Relaxed structures: Fd-3m LaRh2(100) on Fm-3m HoTe(100)

5 cells of LaRh2(100) on 8 of HoTe(100), with [031] along [001]; the film is strained by +1.0% and +1.0% in the plane and −1.2% along its normal. The learned potential PET-MAD placed the film on the substrate, for up to three pairs of terminations. DFT then relaxed up to 6 Å on each side of the interface, with the rest of the substrate held and the rest of the film rigid, and the same atoms of each slab alone.

The interface (32 Ho, 35 La, 70 Rh and 32 Te atoms), relaxed in r2SCAN+rVV10:
169
Lattice="8.6106 8.6106 0 -8.6106 8.6106 0 0 0 38.4" pbc="T T F"
Te 0.009 4.272 7.142
Te -4.296 8.578 7.142
Te 0.009 8.578 7.142
Te 4.314 8.578 7.142
Te -4.296 12.883 7.142
Te 0.009 12.883 7.142
Te 4.314 12.883 7.142
Te 0.009 17.188 7.142
Ho -2.144 6.425 7.832
Ho 2.161 6.425 7.832
Ho -6.449 10.73 7.832
Ho -2.144 10.73 7.832
Ho 2.161 10.73 7.832
Ho 6.466 10.73 7.832
Ho -2.144 15.036 7.832
Ho 2.161 15.036 7.832
Ho 0.008 4.268 10.248
Ho -4.297 8.573 10.248
Ho 0.009 8.573 10.248
Ho 4.314 8.573 10.248
Ho -4.297 12.878 10.248
Ho 0.008 12.878 10.248
Ho 4.314 12.879 10.248
Ho 0.009 17.184 10.248
Te -2.144 6.424 10.791
Te 2.162 6.424 10.791
Te -6.449 10.729 10.791
Te -2.144 10.729 10.791
Te 2.161 10.729 10.791
Te 6.467 10.729 10.791
Te -2.144 15.034 10.791
Te 2.162 15.034 10.791
Te 0.016 4.29 13.514
Te -8.561 8.605 13.567
Te -4.303 8.591 13.611
Te -4.251 12.923 13.616
Te 0.043 12.877 13.618
Te 4.281 12.856 13.563
Te -0.005 8.543 13.663
Te 4.342 8.562 13.667
Ho -2.13 10.746 13.735
Ho -2.166 6.391 13.773
Ho 6.477 10.741 13.84
Ho -6.428 10.786 13.831
Ho 2.191 6.424 13.921
Ho 2.171 10.681 13.87
Ho 2.169 15.037 13.885
Ho -2.099 15.054 13.895
Te -2.515 6.35 16.69
Te 6.459 10.712 16.745
Te -2.12 10.759 16.658
Ho 0.251 0.315 16.763
Te 2.284 2.488 16.763
Te 1.968 6.254 16.824
Ho 4.105 12.593 16.775
Te -1.716 15.181 16.841
Ho 4.553 4.578 16.928
Te -6.436 6.454 16.899
Te 2.098 10.356 16.867
Ho 4.437 8.296 17.027
Ho -4.418 8.734 16.985
Ho 0.19 12.76 16.96
Ho -0.221 8.346 17.138
Ho -1.193 4.536 18.707
Rh 3.572 6.442 18.873
Rh -6.703 9.426 18.926
Rh 2.302 12.144 18.939
Rh 5.13 11.287 19.018
Rh -0.851 1.694 19.091
Rh -1.793 7.575 19.061
Rh -2.647 13.921 19.057
Rh 0.808 6.771 19.156
Rh -0.231 12.986 19.428
Rh -4.191 8.6 19.488
La 1.889 3.699 19.8
La -4.381 5.752 19.895
La -2.212 10.8 19.926
La -0.485 16.021 19.906
La 2.742 9.254 19.976
Rh 4.331 4.413 20.913
Rh 5.076 7.033 20.93
Rh -0.142 8.605 20.919
Rh -0.921 6.023 21.032
Rh -6.255 7.874 21.017
Rh 5.937 9.538 20.983
Rh 0.8 11.21 21.034
Rh 1.684 13.783 21.014
Rh -1.841 3.471 21.055
Rh -5.234 10.389 21.067
La 0.363 1.403 21.88
La 2.102 6.483 21.86
La 3.824 11.69 21.913
La -3.039 8.188 22.049
La -1.394 13.433 22.02
Rh -0.051 4.336 22.826
Rh -2.671 5.212 22.847
Rh 6.81 7.83 22.828
Rh 4.226 8.67 22.839
Rh 1.637 9.457 22.842
Rh 2.535 3.551 22.866
Rh -5.255 6.092 22.869
Rh -0.936 10.342 22.85
Rh -3.493 11.287 22.853
Rh 0.758 15.545 22.866
La 4.623 5.678 23.816
La -0.447 7.344 23.837
La -5.695 9.105 23.803
La 6.384 10.807 23.831
La 1.227 12.513 23.795
Rh 0.784 2.638 24.74
Rh 1.638 5.219 24.737
Rh -3.528 6.941 24.737
Rh 2.506 7.804 24.74
Rh 8.527 8.663 24.737
Rh -2.66 9.527 24.74
Rh 3.36 10.385 24.737
Rh -1.806 12.107 24.737
Rh 4.228 12.971 24.74
Rh -0.938 14.693 24.74
La -1.371 4.786 25.68
La 5.518 8.23 25.68
La 0.351 9.953 25.68
La -4.815 11.675 25.68
La 2.073 15.119 25.68
Rh -0.941 1.771 26.633
Rh 3.37 6.077 26.628
Rh 0.781 6.938 26.633
Rh -1.797 7.799 26.628
Rh -4.386 8.66 26.633
Rh -6.963 9.521 26.628
Rh 5.092 11.243 26.628
Rh 2.503 12.104 26.633
Rh -0.075 12.965 26.628
Rh -2.663 13.826 26.633
La 1.214 3.927 27.517
La -3.953 5.649 27.517
La 2.936 9.094 27.517
La -2.231 10.816 27.517
La -0.508 15.982 27.517
Rh -1.8 3.493 28.54
Rh 4.221 4.352 28.537
Rh -0.946 6.074 28.537
Rh 5.088 6.937 28.54
Rh -6.112 7.796 28.537
Rh -0.078 8.659 28.54
Rh 5.943 9.518 28.537
Rh -5.244 10.382 28.54
Rh 0.776 11.24 28.537
Rh 1.644 13.826 28.54
La 0.35 1.339 29.336
La 2.072 6.505 29.336
La -3.094 8.227 29.336
La 3.794 11.671 29.336
La -1.372 13.393 29.336
Rh 2.433 3.511 30.321
Rh -0.011 4.335 30.316
Rh -2.734 5.233 30.321
Rh -5.177 6.057 30.316
Rh 6.877 7.779 30.316
Rh 4.155 8.677 30.321
Rh 1.711 9.501 30.316
Rh -1.012 10.399 30.321
Rh -3.455 11.223 30.316
Rh 0.711 15.566 30.321
La 4.661 5.647 31.175
La -0.506 7.369 31.175
La -5.672 9.091 31.175
La 6.383 10.813 31.175
La 1.216 12.536 31.175

The strained slab of Fd-3m LaRh2(100) alone (35 La and 70 Rh atoms), relaxed in r2SCAN+rVV10:
105
Lattice="8.6106 8.6106 0 -8.6106 8.6106 0 0 0 25.6" pbc="T T F"
Rh -0.901 1.768 6.866
Rh 3.362 6.081 6.866
Rh 0.82 6.933 6.867
Rh -1.805 7.8 6.866
Rh -4.345 8.658 6.868
Rh -6.971 9.525 6.867
Rh 5.084 11.246 6.864
Rh 2.543 12.101 6.868
Rh -0.082 12.966 6.867
Rh -2.621 13.826 6.867
La 1.219 3.929 7.234
La -3.937 5.647 7.232
La 2.948 9.094 7.237
La -2.223 10.817 7.235
La -0.509 15.985 7.235
Rh -1.777 3.535 8.568
Rh 4.231 4.316 8.568
Rh -0.935 6.037 8.569
Rh 5.111 6.981 8.569
Rh -6.102 7.759 8.567
Rh -0.054 8.701 8.568
Rh 5.954 9.483 8.569
Rh -5.22 10.425 8.568
Rh 0.787 11.202 8.568
Rh 1.668 13.869 8.568
La 0.37 1.343 9.433
La 2.09 6.509 9.433
La -3.077 8.231 9.432
La 3.812 11.677 9.434
La -1.354 13.398 9.433
Rh 2.474 3.511 10.363
Rh -0.012 4.34 10.359
Rh -2.693 5.232 10.363
Rh -5.179 6.063 10.359
Rh 6.876 7.785 10.359
Rh 4.196 8.677 10.363
Rh 1.71 9.506 10.359
Rh -0.971 10.399 10.363
Rh -3.456 11.229 10.359
Rh 0.751 15.566 10.362
La 4.673 5.648 11.319
La -0.494 7.37 11.32
La -5.659 9.092 11.32
La 6.396 10.814 11.32
La 1.229 12.536 11.319
Rh 0.802 2.638 12.297
Rh 1.656 5.219 12.294
Rh -3.511 6.941 12.294
Rh 2.524 7.804 12.297
Rh 8.544 8.663 12.294
Rh -2.643 9.527 12.297
Rh 3.378 10.385 12.294
Rh -1.788 12.107 12.294
Rh 4.246 12.971 12.297
Rh -0.921 14.693 12.297
La -1.353 4.786 13.237
La 5.535 8.23 13.237
La 0.369 9.953 13.237
La -4.797 11.675 13.237
La 2.091 15.119 13.237
Rh -0.924 1.771 14.19
Rh 3.387 6.077 14.185
Rh 0.798 6.938 14.19
Rh -1.779 7.799 14.185
Rh -4.368 8.66 14.19
Rh -6.945 9.521 14.185
Rh 5.109 11.243 14.185
Rh 2.521 12.104 14.19
Rh -0.057 12.965 14.185
Rh -2.646 13.826 14.19
La 1.231 3.927 15.073
La -3.935 5.649 15.073
La 2.953 9.094 15.073
La -2.213 10.816 15.073
La -0.491 15.982 15.073
Rh -1.783 3.493 16.097
Rh 4.238 4.352 16.094
Rh -0.928 6.074 16.094
Rh 5.106 6.937 16.097
Rh -6.095 7.796 16.094
Rh -0.061 8.659 16.097
Rh 5.96 9.518 16.094
Rh -5.227 10.382 16.097
Rh 0.794 11.24 16.094
Rh 1.661 13.826 16.097
La 0.367 1.339 16.893
La 2.09 6.505 16.893
La -3.077 8.227 16.893
La 3.812 11.671 16.893
La -1.355 13.393 16.893
Rh 2.45 3.511 17.878
Rh 0.006 4.335 17.873
Rh -2.716 5.233 17.878
Rh -5.16 6.057 17.873
Rh 6.895 7.779 17.873
Rh 4.172 8.677 17.878
Rh 1.728 9.501 17.873
Rh -0.994 10.399 17.878
Rh -3.438 11.223 17.873
Rh 0.728 15.566 17.878
La 4.678 5.647 18.732
La -0.488 7.369 18.732
La -5.655 9.091 18.732
La 6.4 10.813 18.732
La 1.234 12.535 18.732

The interface (32 Ho, 35 La, 70 Rh and 32 Te atoms), relaxed in r2SCAN+rVV10:
169
Lattice="8.6106 8.6106 0 -8.6106 8.6106 0 0 0 38.4" pbc="T T F"
Te 0.009 4.272 6.888
Te -4.296 8.578 6.888
Te 0.009 8.578 6.888
Te 4.314 8.578 6.888
Te -4.296 12.883 6.888
Te 0.009 12.883 6.888
Te 4.314 12.883 6.888
Te 0.009 17.188 6.888
Ho -2.144 6.425 7.577
Ho 2.161 6.425 7.577
Ho -6.449 10.73 7.577
Ho -2.144 10.73 7.577
Ho 2.161 10.73 7.577
Ho 6.466 10.73 7.577
Ho -2.144 15.036 7.577
Ho 2.161 15.036 7.577
Ho 0.008 4.268 9.994
Ho -4.297 8.573 9.994
Ho 0.009 8.573 9.994
Ho 4.314 8.573 9.994
Ho -4.297 12.878 9.994
Ho 0.008 12.878 9.994
Ho 4.314 12.879 9.994
Ho 0.009 17.184 9.994
Te -2.144 6.424 10.537
Te 2.162 6.424 10.537
Te -6.449 10.729 10.537
Te -2.144 10.729 10.537
Te 2.161 10.729 10.537
Te 6.467 10.729 10.537
Te -2.144 15.034 10.537
Te 2.162 15.034 10.537
Te 4.313 12.852 13.244
Te -0.013 4.324 13.258
Te -4.337 8.61 13.313
Te -0.017 8.57 13.25
Te 4.351 8.552 13.301
Te -4.274 12.918 13.291
Te 0.033 12.851 13.264
Te -8.529 8.58 13.424
Ho -2.11 2.117 13.547
Ho 2.162 2.193 13.55
Ho -2.208 6.446 13.573
Ho 2.158 6.436 13.615
Ho -2.151 10.736 13.622
Ho 2.17 10.697 13.573
Ho -2.073 15.037 13.564
Ho 2.191 14.983 13.675
Ho -0.263 4.602 16.372
Te 1.967 10.189 16.442
Te -2.058 2.184 16.454
Te 2.092 2.521 16.524
Te -2.577 6.606 16.494
Ho 4.605 8.412 16.459
Te -1.813 14.883 16.503
Te 2.143 6.442 16.642
Te -2.262 10.848 16.64
Te 2.308 14.504 16.637
Ho -8.359 8.637 16.675
Ho -4.682 9.03 17.805
Ho 0.115 12.755 17.886
Ho 4.392 4.62 18.026
Ho -0.413 8.11 18.084
Ho 3.949 11.577 18.277
Rh -6.703 7.605 18.605
Rh 5.917 9.57 18.65
Rh -1.092 5.485 18.741
Rh 5.093 7.044 18.944
Rh 1.068 10.549 18.896
La 0.952 3.471 19.568
La -3.946 5.961 19.551
La 2.771 8.392 19.605
La -0.767 15.843 19.707
La -2.166 10.689 19.894
Rh -4.546 8.514 20.416
Rh -2.73 13.43 20.412
Rh 3.279 5.592 20.511
Rh 0.633 6.569 20.52
Rh -1.818 7.708 20.45
Rh -0.038 12.649 20.548
Rh -7.111 9.288 20.556
Rh 5.02 10.995 20.649
Rh 2.498 12.01 20.564
Rh -1.107 1.534 20.705
La -4.987 11.42 21.519
La 1.948 14.851 21.535
La -1.537 4.508 21.565
La 5.376 8.008 21.718
La 0.342 9.566 21.663
Rh 1.538 4.926 22.406
Rh -3.623 6.74 22.38
Rh 2.403 7.482 22.41
Rh -2.788 9.305 22.42
Rh 3.263 10.18 22.4
Rh 4.163 12.777 22.409
Rh -0.986 14.456 22.355
Rh 0.691 2.397 22.455
Rh -1.852 11.905 22.482
Rh -0.152 17.056 22.47
La 4.563 5.34 23.397
La -0.618 7.074 23.425
La -5.763 8.845 23.429
La 6.288 10.594 23.492
La 1.148 12.277 23.457
Rh 2.419 3.252 24.316
Rh -0.159 4.109 24.322
Rh -2.748 4.974 24.316
Rh -5.325 5.831 24.322
Rh 6.729 7.553 24.322
Rh 4.141 8.418 24.316
Rh 1.563 9.275 24.322
Rh -1.026 10.14 24.316
Rh -3.603 10.997 24.322
Rh 0.697 15.306 24.316
La 0.27 1.1 25.262
La 1.992 6.266 25.262
La -3.174 7.988 25.262
La 3.715 11.432 25.262
La -1.452 13.154 25.262
Rh -1.88 3.254 26.205
Rh -1.026 5.835 26.202
Rh 5.008 6.698 26.205
Rh -6.193 7.557 26.202
Rh -0.158 8.42 26.205
Rh 5.862 9.279 26.202
Rh -5.325 10.142 26.205
Rh 0.696 11.001 26.202
Rh -4.47 12.723 26.202
Rh 1.564 13.587 26.205
La 1.045 3.709 27.157
La -4.121 5.431 27.157
La 2.767 8.875 27.157
La -2.399 10.597 27.157
La -0.677 15.764 27.157
Rh -1.018 1.537 28.105
Rh 3.332 5.816 28.137
Rh 0.704 6.703 28.105
Rh -1.834 7.538 28.137
Rh -4.463 8.425 28.105
Rh -7.001 9.261 28.137
Rh 5.054 10.983 28.137
Rh 2.426 11.87 28.105
Rh -0.112 12.705 28.137
Rh -2.741 13.592 28.105
La -1.59 4.648 29.031
La 5.299 8.093 29.031
La 0.133 9.815 29.031
La -5.034 11.537 29.031
La 1.855 14.981 29.031
Rh 0.706 2.402 29.874
Rh 1.496 4.991 29.921
Rh -3.67 6.713 29.921
Rh 2.429 7.569 29.874
Rh 8.385 8.435 29.921
Rh -2.738 9.291 29.874
Rh 3.219 10.158 29.921
Rh -1.948 11.88 29.921
Rh 4.151 12.735 29.874
Rh -1.016 14.457 29.874
La 4.78 5.448 31.174
La -0.386 7.17 31.174
La -5.553 8.892 31.174
La 6.502 10.614 31.174
La 1.336 12.336 31.174
Rh -0.538 4.049 31.455
Rh -5.705 5.771 31.455
Rh 6.35 7.494 31.455
Rh 1.184 9.216 31.455
Rh -3.982 10.938 31.455

The strained slab of Fd-3m LaRh2(100) alone (35 La and 70 Rh atoms), relaxed in r2SCAN+rVV10:
105
Lattice="8.6106 8.6106 0 -8.6106 8.6106 0 0 0 25.6" pbc="T T F"
Rh 4.947 6.79 6.588
Rh 5.854 9.116 6.588
Rh -0.901 5.388 6.696
Rh -5.973 7.174 6.685
Rh 0.23 10.751 6.683
La -4.165 5.558 6.919
La 0.808 3.653 6.995
La -2.163 10.47 6.997
La 2.748 8.676 7.06
La -0.612 15.764 7.075
Rh -1.063 1.531 8.211
Rh 3.242 5.766 8.216
Rh -1.89 7.502 8.175
Rh -4.449 8.571 8.232
Rh -7.055 9.247 8.159
Rh 4.938 10.948 8.177
Rh 2.313 11.777 8.17
Rh -2.799 13.579 8.206
Rh 0.673 6.721 8.253
Rh -0.185 12.759 8.261
La -4.934 11.435 9.056
La -1.655 4.449 9.173
La 5.393 7.979 9.177
La 0.244 9.566 9.213
La 1.919 14.756 9.17
Rh 4.068 12.755 9.947
Rh 0.688 2.426 9.976
Rh 1.496 4.94 9.995
Rh -3.652 6.731 10.002
Rh 2.444 7.547 10.016
Rh -2.71 9.319 10.001
Rh 3.253 10.119 9.989
Rh -1.915 11.852 10.005
Rh -1.08 14.498 9.999
Rh -0.184 17.025 9.992
La -5.787 8.853 10.939
La 4.54 5.38 10.986
La -0.64 7.061 10.991
La 6.255 10.546 11.011
La 1.092 12.248 10.981
Rh 2.397 3.26 11.911
Rh -0.181 4.117 11.917
Rh -2.77 4.982 11.911
Rh -5.348 5.839 11.917
Rh 6.707 7.561 11.917
Rh 4.119 8.426 11.911
Rh 1.541 9.283 11.917
Rh -1.048 10.148 11.911
Rh -3.625 11.005 11.917
Rh 0.675 15.314 11.911
La 0.248 1.108 12.857
La 1.97 6.274 12.857
La -3.196 7.996 12.857
La 3.692 11.44 12.857
La -1.474 13.162 12.857
Rh -1.902 3.262 13.801
Rh 4.118 4.12 13.798
Rh -1.048 5.843 13.798
Rh 4.986 6.706 13.801
Rh -6.215 7.565 13.798
Rh -0.18 8.428 13.801
Rh 5.84 9.287 13.798
Rh -5.347 10.15 13.801
Rh 0.674 11.009 13.798
Rh 1.542 13.595 13.801
La 1.023 3.717 14.752
La -4.144 5.439 14.752
La 2.745 8.883 14.752
La -2.421 10.605 14.752
La -0.699 15.772 14.752
Rh -1.04 1.545 15.701
Rh 3.31 5.824 15.732
Rh 0.682 6.711 15.701
Rh -1.856 7.546 15.732
Rh -4.485 8.434 15.701
Rh -7.023 9.269 15.732
Rh 5.032 10.991 15.732
Rh 2.404 11.878 15.701
Rh -0.134 12.713 15.732
Rh -2.763 13.6 15.701
La -1.612 4.656 16.627
La 5.277 8.101 16.627
La 0.111 9.823 16.627
La -5.056 11.545 16.627
La 1.833 14.989 16.627
Rh 0.684 2.41 17.469
Rh 1.475 4.999 17.516
Rh -3.692 6.721 17.516
Rh 2.406 7.577 17.469
Rh 8.363 8.443 17.516
Rh -2.76 9.299 17.469
Rh 3.197 10.165 17.516
Rh -1.97 11.888 17.516
Rh 4.129 12.743 17.469
Rh -1.038 14.465 17.469
La 4.758 5.456 18.77
La -0.408 7.178 18.77
La -5.575 8.9 18.77
La 6.48 10.622 18.77
La 1.314 12.344 18.77
Rh -0.56 4.057 19.051
Rh -5.727 5.779 19.051
Rh 6.328 7.502 19.051
Rh 1.162 9.224 19.051
Rh -4.005 10.946 19.051

The interface (32 Ho, 35 La, 70 Rh and 32 Te atoms), relaxed in r2SCAN+rVV10:
169
Lattice="8.6106 8.6106 0 -8.6106 8.6106 0 0 0 38.4" pbc="T T F"
Te 0.009 4.272 7.032
Te -4.296 8.578 7.032
Te 0.009 8.578 7.032
Te 4.314 8.578 7.032
Te -4.296 12.883 7.032
Te 0.009 12.883 7.032
Te 4.314 12.883 7.032
Te 0.009 17.188 7.032
Ho -2.144 6.425 7.722
Ho 2.161 6.425 7.722
Ho -6.449 10.73 7.722
Ho -2.144 10.73 7.722
Ho 2.161 10.73 7.722
Ho 6.466 10.73 7.722
Ho -2.144 15.036 7.722
Ho 2.161 15.036 7.722
Ho 0.008 4.268 10.138
Ho -4.297 8.573 10.138
Ho 0.009 8.573 10.138
Ho 4.314 8.573 10.138
Ho -4.297 12.878 10.138
Ho 0.008 12.878 10.138
Ho 4.314 12.879 10.138
Ho 0.009 17.184 10.138
Te -2.144 6.424 10.681
Te 2.162 6.424 10.681
Te -6.449 10.729 10.681
Te -2.144 10.729 10.681
Te 2.161 10.729 10.681
Te 6.467 10.729 10.681
Te -2.144 15.034 10.681
Te 2.162 15.034 10.681
Te -0.092 4.285 13.438
Te -0.089 8.516 13.361
Te 4.259 8.549 13.387
Te -0.052 12.842 13.379
Te -4.336 12.861 13.401
Te -4.292 4.291 13.463
Te 0.003 17.186 13.469
Ho 2.083 6.375 13.623
Ho 2.099 10.719 13.631
Ho -2.176 15.013 13.645
Te -4.358 8.521 13.689
Ho -2.197 10.662 13.682
Ho 6.422 10.703 13.689
Ho 2.09 14.975 13.678
Ho 2.117 2.165 13.845
Ho -2.197 6.444 14.4
Te 1.503 6.718 16.507
Ho 4.25 8.515 16.466
Te 1.679 10.476 16.521
Te 6.657 10.461 16.584
Te -2.342 10.945 16.59
Te 1.971 14.765 16.634
Te -2.213 14.86 16.553
Te 2.37 2.571 16.892
Ho -4.342 8.414 17.113
Te -2.707 5.637 17.297
Ho -1.071 8.358 17.532
Ho -7.777 8.769 17.868
Ho 4.022 11.764 17.937
Ho 3.713 5.373 18.075
Ho -0.065 12.614 18.073
Ho 0.128 5.193 18.852
Rh 4.409 8.925 19.022
La 1.79 8.884 19.444
La -3.638 10.857 19.524
La -5.359 6.022 19.637
Rh -3.084 8.187 19.627
La 6.522 6.94 19.672
La -1.821 2.017 19.821
Rh -5.827 8.515 20.083
Rh -0.593 7.251 20.187
Rh 1.303 12.059 20.262
Rh 0.154 0.395 20.383
Rh 2.04 5.895 20.415
Rh 4.475 4.883 20.454
Rh 3.947 11.302 20.456
Rh -1.379 12.822 20.459
La 2.001 2.847 21.126
La -2.669 5.049 21.338
La -0.893 9.983 21.307
La 0.587 14.87 21.534
La 4.062 8.024 21.707
Rh 0.052 5.083 21.987
Rh -4.086 9.428 22.087
Rh -4.926 6.917 22.249
Rh 2 10.291 22.186
Rh 2.865 12.9 22.241
Rh -0.707 2.408 22.291
Rh 1.064 7.65 22.266
Rh 7.003 8.493 22.301
Rh -3.186 11.919 22.308
Rh -2.409 14.475 22.366
La 3.126 5.325 23.294
La -1.902 7.438 23.263
La -7.057 8.963 23.292
La 4.98 10.855 23.279
La -0.185 12.371 23.352
Rh -4.989 11.044 24.049
Rh 1.053 3.417 24.054
Rh -1.508 4.304 24.085
Rh -4.074 5.172 24.126
Rh 0.236 9.43 24.127
Rh -2.398 10.215 24.119
Rh 1.957 14.598 24.142
Rh 5.369 7.653 24.214
Rh 2.774 8.532 24.175
Rh -0.664 15.429 24.18
La -1.082 1.225 25.084
La 0.64 6.391 25.084
La -4.526 8.113 25.084
La 2.362 11.558 25.084
La -2.804 13.28 25.084
Rh -3.233 3.379 26.027
Rh 2.788 4.238 26.024
Rh -2.379 5.96 26.024
Rh 3.656 6.823 26.027
Rh -7.545 7.682 26.024
Rh -1.511 8.546 26.027
Rh 4.51 9.404 26.024
Rh -6.677 10.268 26.027
Rh -0.656 11.126 26.024
Rh 0.211 13.712 26.027
La -0.225 3.806 27.022
La -5.391 5.528 27.022
La 6.664 7.25 27.022
La 1.498 8.972 27.022
La -3.669 10.694 27.022
Rh 0.246 0.776 27.938
Rh 4.484 5.105 27.931
Rh 1.968 5.943 27.938
Rh -0.682 6.827 27.931
Rh -3.199 7.665 27.938
Rh -5.849 8.549 27.931
Rh 6.206 10.271 27.931
Rh 3.69 11.109 27.938
Rh 1.04 11.994 27.931
Rh -1.476 12.831 27.938
La 2.358 2.945 28.893
La -2.808 4.667 28.893
La 4.08 8.111 28.893
La -1.086 9.833 28.893
La 0.636 14.999 28.893
Rh -0.674 2.45 29.787
Rh 0.227 5.156 29.781
Rh -4.94 6.878 29.781
Rh 1.048 7.616 29.787
Rh 7.115 8.6 29.781
Rh -4.119 9.338 29.787
Rh 1.949 10.322 29.781
Rh -3.217 12.044 29.781
Rh 2.77 12.782 29.787
Rh -2.397 14.504 29.787
La 3.225 5.526 31.072
La -1.941 7.248 31.072
La -7.107 8.97 31.072
La 4.947 10.692 31.072
La -0.219 12.414 31.072
Rh 1.106 3.36 31.452
Rh -1.544 4.244 31.455
Rh -4.06 5.082 31.452
Rh 5.345 7.688 31.455
Rh 2.828 8.526 31.452
Rh 0.178 9.411 31.455
Rh -2.338 10.248 31.452
Rh -4.988 11.133 31.455
Rh 1.9 14.577 31.455
Rh -0.616 15.415 31.452

The strained slab of Fd-3m LaRh2(100) alone (35 La and 70 Rh atoms), relaxed in r2SCAN+rVV10:
105
Lattice="8.6106 8.6106 0 -8.6106 8.6106 0 0 0 25.6" pbc="T T F"
La -2.653 14.413 6.527
Rh 3.727 7.756 6.701
La 1.554 9.107 6.973
La 2.718 13.572 7.079
La 6.25 9.783 7.255
La -4.551 10.511 7.448
La 0.671 3.883 7.51
Rh 0.022 0.839 7.709
Rh 1.708 6.119 7.895
Rh 0.905 12.006 7.923
Rh -1.651 12.65 7.923
Rh 4.086 4.872 7.969
Rh -3.481 7.56 8.005
Rh -6.152 8.463 7.988
Rh 3.66 10.954 8.022
Rh -0.975 6.915 8.061
La -2.929 4.701 8.9
La -1.298 9.756 8.89
La 0.256 15.134 8.959
La 3.93 7.839 9.267
Rh -0.949 2.566 9.677
Rh -0.037 5.147 9.843
Rh -5.211 6.718 9.792
Rh 0.815 7.714 9.832
Rh 6.887 8.546 9.799
Rh 1.754 10.222 9.844
Rh -3.423 11.849 9.838
Rh 2.623 12.781 9.836
Rh -2.568 14.404 9.811
Rh -4.273 9.245 9.891
La 2.86 5.019 10.637
La -7.224 9.326 10.56
La -2.16 7.221 10.839
La 4.765 10.671 10.821
La -0.395 12.374 10.788
Rh 0.791 3.308 11.679
Rh -1.76 4.195 11.678
Rh -4.319 5.056 11.692
Rh 2.547 8.451 11.743
Rh 0.005 9.377 11.703
Rh -2.542 10.175 11.685
Rh -5.129 11.018 11.725
Rh 1.706 14.546 11.66
Rh -0.834 15.385 11.684
Rh 5.207 7.58 11.766
La 0.424 6.331 12.64
La -4.742 8.053 12.64
La 7.313 9.775 12.64
La 2.147 11.497 12.64
La -3.02 13.22 12.64
Rh 2.572 4.177 13.581
Rh -2.594 5.9 13.581
Rh 3.44 6.763 13.584
Rh -1.726 8.485 13.584
Rh 4.294 9.344 13.581
Rh -6.893 10.207 13.584
Rh -0.872 11.066 13.581
Rh 5.162 11.93 13.584
Rh -0.004 13.652 13.584
Rh 0.85 16.232 13.581
La -0.44 3.746 14.579
La 6.448 7.19 14.579
La 1.282 8.912 14.579
La -3.885 10.634 14.579
La 3.004 14.078 14.579
Rh 0.03 0.716 15.495
Rh 4.268 5.045 15.488
Rh 1.752 5.882 15.495
Rh -0.898 6.767 15.488
Rh -3.414 7.604 15.495
Rh -6.065 8.489 15.488
Rh 5.99 10.211 15.488
Rh 3.474 11.049 15.495
Rh 0.824 11.933 15.488
Rh -1.692 12.771 15.495
La 2.143 2.884 16.45
La -3.024 4.607 16.45
La 3.865 8.051 16.45
La -1.301 9.773 16.45
La 0.421 14.939 16.45
Rh -0.89 2.389 17.344
Rh 0.011 5.096 17.338
Rh -5.155 6.818 17.338
Rh 0.832 7.556 17.344
Rh 6.899 8.54 17.338
Rh -4.334 9.278 17.344
Rh 1.733 10.262 17.338
Rh -3.433 11.984 17.338
Rh 2.554 12.722 17.344
Rh -2.612 14.444 17.344
La 3.01 5.465 18.629
La -2.157 7.188 18.629
La -7.323 8.91 18.629
La 4.732 10.632 18.629
La -0.435 12.354 18.629
Rh 0.89 3.3 19.009
Rh -1.76 4.184 19.012
Rh -4.276 5.022 19.009
Rh 5.129 7.628 19.012
Rh 2.612 8.466 19.009
Rh -0.038 9.35 19.012
Rh -2.554 10.188 19.009
Rh -5.204 11.072 19.012
Rh 1.685 14.517 19.012
Rh -0.832 15.354 19.009
